Relaxed point defects in MoSeS (P-3m1)

Each is one defect in a periodic cell, named by the atoms that it adds and removes. Nearby atoms may have rearranged, and its site needn't be the most stable one. Unless it was free, the lattice is the bulk crystal's, which may come from another functional.

N in place of one S atom (Mo38NS37Se38, atomic moments summing to 0.9 μB), loosely relaxed in r2SCAN+rVV10:
114
Lattice="-11.3452 -8.4216 0 -12.9659 5.6144 0 -6.483 0 -12.8705" pbc="T T T"
S -20.986 -6.515 -11.384
S -14.62 -6.514 -11.385
S -19.403 -3.769 -11.385
S -16.206 -3.768 -11.386
S -25.915 -3.711 -11.401
S -22.661 -3.72 -11.402
S -12.948 -3.717 -11.402
S -24.296 -0.907 -11.403
S -21.044 -0.915 -11.402
S -17.806 -0.915 -11.401
S -14.569 -0.914 -11.401
S -11.315 -0.903 -11.4
S -8.044 -0.858 -11.385
S -22.663 1.908 -11.402
S -19.426 1.908 -11.403
S -16.188 1.909 -11.401
S -12.933 1.898 -11.4
S -17.841 4.755 -11.384
N -17.796 -6.518 -10.803
Mo -22.655 -5.586 -9.885
Mo -12.95 -5.584 -9.886
Mo -27.536 -2.775 -9.88
Mo -24.288 -2.781 -9.889
Mo -21.043 -2.788 -9.887
Mo -17.805 -2.786 -9.881
Mo -14.566 -2.786 -9.885
Mo -11.321 -2.777 -9.886
Mo -22.668 0.029 -9.889
Mo -19.425 0.029 -9.889
Mo -16.187 0.029 -9.888
Mo -12.941 0.025 -9.886
Mo -9.694 0.033 -9.878
Mo -21.04 2.844 -9.887
Mo -17.81 2.844 -9.887
Mo -14.561 2.838 -9.887
Mo -19.33 -5.64 -9.835
Mo -16.284 -5.644 -9.841
Mo -6.457 0.139 -9.835
Se -14.572 -6.515 -8.187
Se -25.908 -3.712 -8.191
Se -22.665 -3.715 -8.196
Se -19.425 -3.723 -8.186
Se -16.184 -3.725 -8.187
Se -12.943 -3.715 -8.196
Se -9.698 -3.712 -8.196
Se -24.291 -0.908 -8.198
Se -21.045 -0.911 -8.197
Se -17.806 -0.909 -8.193
Se -14.568 -0.91 -8.195
Se -11.32 -0.906 -8.189
Se -8.072 -0.903 -8.186
Se -19.425 1.901 -8.198
Se -16.185 1.904 -8.198
Se -12.937 1.899 -8.196
Se -9.692 1.904 -8.184
Se -17.811 4.711 -8.184
Se -17.805 -6.522 -7.992
Se -12.964 -7.483 -4.765
Se -21.069 -4.674 -4.767
Se -17.827 -4.672 -4.764
Se -14.584 -4.678 -4.769
Se -11.342 -4.677 -4.765
Se -22.69 -1.868 -4.766
Se -19.449 -1.868 -4.766
Se -16.206 -1.87 -4.768
Se -12.961 -1.874 -4.766
Se -9.723 -1.871 -4.764
Se -6.481 -1.867 -4.768
Se -21.069 0.938 -4.768
Se -17.825 0.939 -4.77
Se -14.583 0.937 -4.768
Se -11.342 0.936 -4.767
Se -8.105 0.938 -4.765
Se -4.855 0.936 -4.763
Se -16.203 3.749 -4.766
Se -12.963 3.746 -4.768
Mo -16.206 -5.611 -3.074
Mo -12.964 -5.612 -3.072
Mo -9.723 -5.612 -3.072
Mo -24.309 -2.804 -3.072
Mo -21.071 -2.803 -3.07
Mo -17.827 -2.802 -3.072
Mo -14.585 -2.806 -3.075
Mo -11.342 -2.809 -3.068
Mo -8.101 -2.805 -3.074
Mo -19.447 0.004 -3.075
Mo -16.205 0.002 -3.076
Mo -12.963 0 -3.074
Mo -9.722 0.001 -3.071
Mo -6.48 0.004 -3.074
Mo -3.236 0.004 -3.067
Mo -17.825 2.811 -3.076
Mo -14.584 2.809 -3.075
Mo -11.344 2.809 -3.074
Mo -8.103 2.811 -3.073
S -17.827 -4.675 -1.556
S -14.586 -4.676 -1.556
S -8.1 -4.676 -1.556
S -19.449 -1.866 -1.555
S -16.205 -1.868 -1.558
S -12.965 -1.872 -1.555
S -9.721 -1.872 -1.553
S -6.479 -1.868 -1.558
S -17.824 0.939 -1.559
S -14.584 0.937 -1.559
S -11.344 0.937 -1.557
S -8.101 0.939 -1.556
S -4.859 0.94 -1.554
S -16.203 3.744 -1.556
S -12.964 3.744 -1.557
S -9.725 3.746 -1.555
S -12.959 -7.481 -1.549
S -11.343 -4.683 -1.549
S -22.693 -1.867 -1.549

V in place of one Mo atom (Mo17S18Se18V, charge +1), relaxed in r2SCAN+rVV10:
54
Lattice="9.7245 0 0 4.8622 8.4216 0 0 0 12.8705" pbc="T T T"
S 3.237 1.874 1.43
S 6.485 1.877 1.432
S 4.864 4.684 1.433
S 8.105 4.685 1.435
S 11.346 4.685 1.43
S 9.726 7.49 1.429
S 9.722 1.835 1.468
S 6.445 7.509 1.469
S 13.004 7.512 1.469
Mo 6.473 0.001 2.924
Mo 4.854 2.804 2.928
Mo 8.098 2.811 2.926
Mo 11.339 2.811 2.924
Mo 6.481 5.61 2.926
Mo 9.722 5.616 2.929
Mo 12.96 5.609 2.924
Mo 8.102 8.419 2.924
V 14.579 8.419 2.925
Se 9.721 1.841 4.601
Se 3.236 1.872 4.624
Se 6.485 1.875 4.624
Se 4.863 4.682 4.625
Se 8.107 4.685 4.627
Se 11.345 4.684 4.629
Se 6.451 7.504 4.6
Se 9.726 7.49 4.63
Se 12.999 7.508 4.599
Se 1.625 0.934 8.235
Se 4.867 0.934 8.236
Se 8.108 0.934 8.235
Se 3.246 3.742 8.236
Se 6.488 3.742 8.236
Se 9.729 3.742 8.237
Se 4.867 6.548 8.236
Se 8.109 6.548 8.237
Se 11.349 6.548 8.237
Mo 0.008 0.003 9.935
Mo 3.249 0.003 9.936
Mo 6.492 0.003 9.936
Mo 1.629 2.809 9.936
Mo 4.871 2.81 9.936
Mo 8.113 2.809 9.936
Mo 3.25 5.618 9.936
Mo 6.491 5.618 9.936
Mo 9.733 5.617 9.939
S 1.624 0.934 11.441
S 4.866 0.934 11.44
S 8.109 0.934 11.442
S 3.245 3.741 11.441
S 6.487 3.742 11.44
S 9.729 3.74 11.443
S 4.866 6.55 11.442
S 8.106 6.55 11.443
S 11.351 6.55 11.443

V in place of one Mo atom (Mo37S38Se38V, charge -1), relaxed in r2SCAN+rVV10:
114
Lattice="-11.3452 -8.4216 0 -12.9659 5.6144 0 -6.483 0 -12.8705" pbc="T T T"
S -17.807 -6.55 -11.282
S -21.046 -6.512 -11.315
S -14.567 -6.511 -11.315
S -25.913 -3.703 -11.316
S -22.666 -3.702 -11.313
S -19.424 -3.704 -11.316
S -16.189 -3.705 -11.316
S -12.948 -3.702 -11.314
S -24.291 -0.896 -11.314
S -21.049 -0.893 -11.314
S -17.805 -0.892 -11.313
S -14.565 -0.895 -11.315
S -11.32 -0.896 -11.318
S -8.044 -0.873 -11.282
S -22.67 1.916 -11.317
S -19.428 1.915 -11.316
S -16.186 1.918 -11.317
S -12.942 1.91 -11.313
S -17.843 4.74 -11.28
Mo -22.666 -5.574 -9.794
Mo -19.432 -5.572 -9.794
Mo -16.182 -5.573 -9.794
Mo -12.945 -5.573 -9.795
Mo -27.527 -2.764 -9.793
Mo -24.289 -2.769 -9.794
Mo -21.043 -2.765 -9.794
Mo -17.805 -2.765 -9.794
Mo -14.57 -2.765 -9.794
Mo -11.325 -2.766 -9.795
Mo -22.671 0.044 -9.794
Mo -19.427 0.043 -9.795
Mo -16.183 0.045 -9.794
Mo -12.942 0.037 -9.794
Mo -9.706 0.042 -9.794
V -6.462 0.041 -9.79
Mo -21.048 2.843 -9.795
Mo -17.808 2.842 -9.794
Mo -14.563 2.848 -9.794
Se -17.807 -6.548 -8.125
Se -14.569 -6.512 -8.102
Se -25.916 -3.704 -8.101
Se -22.668 -3.704 -8.104
Se -19.424 -3.708 -8.101
Se -16.19 -3.708 -8.101
Se -12.947 -3.703 -8.105
Se -9.703 -3.697 -8.102
Se -24.292 -0.896 -8.104
Se -21.05 -0.894 -8.104
Se -17.807 -0.894 -8.105
Se -14.566 -0.896 -8.103
Se -11.319 -0.897 -8.101
Se -8.049 -0.876 -8.127
Se -19.429 1.916 -8.102
Se -16.189 1.918 -8.101
Se -12.944 1.91 -8.104
Se -9.701 1.909 -8.102
Se -17.84 4.738 -8.126
Se -12.967 -7.471 -4.731
Se -21.072 -4.664 -4.73
Se -17.83 -4.665 -4.732
Se -14.588 -4.665 -4.731
Se -11.346 -4.665 -4.73
Se -22.692 -1.857 -4.73
Se -19.451 -1.857 -4.73
Se -16.209 -1.857 -4.731
Se -12.967 -1.858 -4.731
Se -9.726 -1.857 -4.733
Se -6.484 -1.857 -4.734
Se -21.071 0.95 -4.731
Se -17.829 0.951 -4.731
Se -14.588 0.951 -4.731
Se -11.347 0.951 -4.731
Se -8.106 0.951 -4.733
Se -4.863 0.95 -4.734
Se -16.209 3.758 -4.733
Se -12.967 3.758 -4.73
Mo -16.211 -5.602 -3.039
Mo -12.969 -5.602 -3.037
Mo -9.727 -5.602 -3.037
Mo -24.314 -2.794 -3.036
Mo -21.073 -2.794 -3.036
Mo -17.831 -2.795 -3.038
Mo -14.59 -2.794 -3.038
Mo -11.348 -2.794 -3.037
Mo -8.107 -2.793 -3.039
Mo -19.452 0.014 -3.038
Mo -16.21 0.013 -3.038
Mo -12.969 0.013 -3.038
Mo -9.727 0.013 -3.039
Mo -6.486 0.013 -3.04
Mo -3.244 0.013 -3.039
Mo -17.83 2.821 -3.039
Mo -14.59 2.821 -3.038
Mo -11.349 2.821 -3.037
Mo -8.107 2.82 -3.038
S -12.969 -7.473 -1.515
S -17.83 -4.666 -1.517
S -14.59 -4.666 -1.517
S -11.348 -4.667 -1.515
S -8.106 -4.665 -1.517
S -22.693 -1.858 -1.514
S -19.451 -1.858 -1.516
S -16.21 -1.858 -1.516
S -12.968 -1.858 -1.516
S -9.726 -1.858 -1.516
S -6.485 -1.858 -1.518
S -17.83 0.95 -1.517
S -14.589 0.949 -1.517
S -11.347 0.949 -1.516
S -8.106 0.948 -1.518
S -4.865 0.949 -1.518
S -16.209 3.757 -1.516
S -12.969 3.756 -1.515
S -9.728 3.757 -1.515

V in place of one Mo atom (Mo37S38Se38V, atomic moments summing to 0.9 μB), relaxed in r2SCAN+rVV10:
114
Lattice="-11.3452 -8.4216 0 -12.9659 5.6144 0 -6.483 0 -12.8705" pbc="T T T"
S -17.826 -6.58 -11.377
S -21.065 -6.543 -11.413
S -14.587 -6.542 -11.412
S -25.929 -3.736 -11.41
S -22.686 -3.733 -11.407
S -19.444 -3.731 -11.41
S -16.208 -3.733 -11.411
S -12.968 -3.734 -11.408
S -24.311 -0.927 -11.407
S -21.069 -0.924 -11.407
S -17.825 -0.922 -11.407
S -14.584 -0.926 -11.408
S -11.342 -0.929 -11.411
S -8.064 -0.906 -11.377
S -22.691 1.882 -11.411
S -19.447 1.884 -11.413
S -16.203 1.884 -11.41
S -12.96 1.878 -11.407
S -17.861 4.708 -11.376
Mo -22.684 -5.607 -9.896
Mo -19.449 -5.601 -9.899
Mo -16.203 -5.602 -9.898
Mo -12.966 -5.606 -9.895
Mo -27.546 -2.797 -9.897
Mo -24.307 -2.799 -9.893
Mo -21.065 -2.795 -9.894
Mo -17.825 -2.794 -9.896
Mo -14.588 -2.797 -9.894
Mo -11.346 -2.799 -9.895
Mo -22.691 0.011 -9.894
Mo -19.446 0.014 -9.896
Mo -16.202 0.013 -9.894
Mo -12.961 0.006 -9.894
Mo -9.725 0.009 -9.898
V -6.481 0.008 -9.898
Mo -21.07 2.813 -9.898
Mo -17.824 2.813 -9.898
Mo -14.58 2.815 -9.895
Se -17.828 -6.579 -8.23
Se -14.592 -6.546 -8.203
Se -25.936 -3.736 -8.2
Se -22.687 -3.737 -8.201
Se -19.444 -3.739 -8.201
Se -16.212 -3.74 -8.2
Se -12.968 -3.736 -8.2
Se -9.722 -3.729 -8.2
Se -24.313 -0.928 -8.2
Se -21.069 -0.925 -8.201
Se -17.828 -0.924 -8.202
Se -14.586 -0.928 -8.199
Se -11.337 -0.929 -8.2
Se -8.069 -0.909 -8.231
Se -19.449 1.887 -8.204
Se -16.208 1.887 -8.201
Se -12.961 1.878 -8.201
Se -9.717 1.875 -8.204
Se -17.859 4.706 -8.23
Se -12.96 -7.48 -4.795
Se -21.065 -4.672 -4.795
Se -17.824 -4.674 -4.797
Se -14.581 -4.674 -4.796
Se -11.339 -4.673 -4.795
Se -22.685 -1.866 -4.794
Se -19.444 -1.866 -4.796
Se -16.202 -1.866 -4.796
Se -12.96 -1.866 -4.796
Se -9.718 -1.865 -4.797
Se -6.477 -1.865 -4.798
Se -21.064 0.942 -4.796
Se -17.823 0.942 -4.797
Se -14.581 0.942 -4.795
Se -11.34 0.942 -4.796
Se -8.099 0.942 -4.798
Se -4.856 0.942 -4.798
Se -16.202 3.75 -4.797
Se -12.961 3.75 -4.794
Mo -16.204 -5.61 -3.101
Mo -12.962 -5.61 -3.099
Mo -9.721 -5.61 -3.099
Mo -24.308 -2.803 -3.097
Mo -21.067 -2.803 -3.099
Mo -17.825 -2.803 -3.101
Mo -14.583 -2.803 -3.1
Mo -11.341 -2.803 -3.099
Mo -8.099 -2.802 -3.101
Mo -19.445 0.004 -3.101
Mo -16.204 0.004 -3.101
Mo -12.962 0.004 -3.1
Mo -9.721 0.004 -3.101
Mo -6.479 0.005 -3.102
Mo -3.238 0.005 -3.099
Mo -17.824 2.813 -3.1
Mo -14.584 2.813 -3.098
Mo -11.343 2.812 -3.098
Mo -8.101 2.812 -3.1
S -12.962 -7.482 -1.581
S -17.824 -4.674 -1.584
S -14.583 -4.675 -1.584
S -11.341 -4.676 -1.581
S -8.099 -4.674 -1.584
S -22.687 -1.867 -1.581
S -19.445 -1.867 -1.584
S -16.203 -1.868 -1.584
S -12.962 -1.868 -1.584
S -9.719 -1.867 -1.584
S -6.478 -1.866 -1.585
S -17.824 0.941 -1.585
S -14.583 0.94 -1.584
S -11.341 0.94 -1.584
S -8.1 0.94 -1.585
S -4.859 0.94 -1.584
S -16.203 3.749 -1.581
S -12.963 3.748 -1.58
S -9.722 3.748 -1.581
